Relaxed surfaces of Ag2CdGeS4 (Pmn21)

Miller indices refer to the conventional cell with roughly a = 7.8 Å, b = 7.0 Å, c = 6.6 Å. A slab's termination, or an adsorbate's site, needn't be the most stable one. Unless it was free, the lattice is the bulk crystal's, which may come from another functional.

A (100) slab (8 Ag, 4 Cd, 4 Ge and 16 S atoms), relaxed in r2SCAN+rVV10 with the first 12 atoms held:
32
Lattice="6.6327 0 0 0 7.0568 0 0 0 29.7132" pbc="T T F"
Cd 0.144 2.529 12.925
S 4.229 2.695 12.925
S 1.21 4.805 12.925
Ge 3.43 4.762 12.925
S 4.137 5.882 14.722
Ag 3.314 1.233 14.785
Ag 6.63 5.824 14.928
S 0.821 1.175 14.991
Ge 0.113 2.295 16.789
S 4.526 2.252 16.789
S 0.913 4.362 16.789
Cd 3.46 4.528 16.789
S 1.233 1.385 7.215
Ag 0.932 6.247 7.94
S 4.62 2.026 8.661
Ge 0.196 2.184 8.922
S 0.956 4.296 9.231
Cd 3.415 3.951 9.575
Ag 3.441 1.275 10.826
S 0.89 1.234 10.878
Ag 0.016 5.945 10.963
S 4.14 5.835 11.095
S 0.823 1.222 18.619
Ag 3.332 1.112 18.75
S 4.206 5.823 18.835
Ag 0.124 5.782 18.887
Cd 0.099 3.106 20.138
S 4.273 2.761 20.482
Ge 3.512 4.873 20.791
S 1.303 5.031 21.053
Ag 4.249 0.81 21.773
S 4.549 5.672 22.498

A (010) slab (12 Ag, 6 Cd, 6 Ge and 24 S atoms), relaxed in r2SCAN+rVV10 with the first 16 atoms held:
48
Lattice="6.6327 0 0 0 7.7284 0 0 0 33.2208" pbc="T T F"
S 0.821 1.797 14.257
Ag 3.314 2.004 14.315
Ag 3.314 5.725 14.315
S 0.821 5.931 14.257
S 4.526 0 15.334
Ge 0.113 0 15.377
Cd 0.144 3.864 15.611
S 4.229 3.864 15.777
S 0.913 0 17.444
Cd 3.46 0 17.61
Ge 3.43 3.864 17.844
S 1.21 3.864 17.887
Ag 6.63 1.86 18.906
Ag 6.63 5.868 18.906
S 4.137 2.067 18.964
S 4.137 5.662 18.964
S 0.734 1.794 7.057
S 0.734 5.934 7.057
Ag 3.026 1.999 7.799
Ag 3.026 5.729 7.799
Ge 0.12 0 8.225
S 4.511 0 8.216
Cd 0.285 3.864 8.487
S 4.328 3.864 8.789
S 0.925 0 10.312
Cd 3.485 0 10.534
S 1.243 3.864 10.834
Ge 3.465 3.864 10.839
Ag 0.04 1.826 11.827
Ag 0.04 5.902 11.827
S 4.169 2.049 11.925
S 4.169 5.679 11.925
S 0.853 1.815 21.296
S 0.853 5.913 21.296
Ag 3.356 2.038 21.394
Ag 3.356 5.691 21.394
Ge 0.149 0 22.382
S 4.56 0 22.386
Cd 0.169 3.864 22.687
S 4.241 3.864 22.909
S 1.012 0 24.432
Cd 3.602 0 24.734
S 1.195 3.864 25.005
Ge 3.436 3.864 24.996
Ag 6.343 1.865 25.422
Ag 6.343 5.863 25.422
S 4.05 2.07 26.164
S 4.05 5.658 26.164
